Relaxed crystal structures

CaNi2SnAs (I4mm), relaxed in r2SCAN:
{"group": "I4mm", "cell": {"a": 4.171, "c": 10.44}, "sites": [["Ca", "2a", 0, 0, 0], ["Ni", "4b", 0, 0.5, 0.2282], ["Sn", "2a", 0, 0, 0.3602], ["As", "2a", 0, 0, 0.6268]]}

CaNi2GeSb (I4mm), relaxed in r2SCAN:
{"group": "I4mm", "cell": {"a": 4.186, "c": 10.395}, "sites": [["Ca", "2a", 0, 0, 0], ["Ni", "4b", 0, 0.5, 0.2688], ["Ge", "2a", 0, 0, 0.3702], ["Sb", "2a", 0, 0, 0.6386]]}

SrNi2GeAs (I4mm), relaxed in r2SCAN:
{"group": "I4mm", "cell": {"a": 4.14, "c": 10.344}, "sites": [["Sr", "2a", 0, 0, 0], ["Ni", "4b", 0, 0.5, 0.2487], ["Ge", "2a", 0, 0, 0.3566], ["As", "2a", 0, 0, 0.6393]]}

SrNi2GeAs (I4mm), relaxed in PBEsol:
{"group": "I4mm", "cell": {"a": 4.119, "c": 10.118}, "sites": [["Sr", "2a", 0, 0, 0], ["Ni", "4b", 0, 0.5, 0.2484], ["Ge", "2a", 0, 0, 0.3603], ["As", "2a", 0, 0, 0.6366]]}

CaNi2SiAs (I4mm), relaxed in r2SCAN:
{"group": "I4mm", "cell": {"a": 3.992, "c": 9.774}, "sites": [["Ca", "2a", 0, 0, 0], ["Ni", "4b", 0, 0.5, 0.254], ["Si", "2a", 0, 0, 0.3665], ["As", "2a", 0, 0, 0.6238]]}
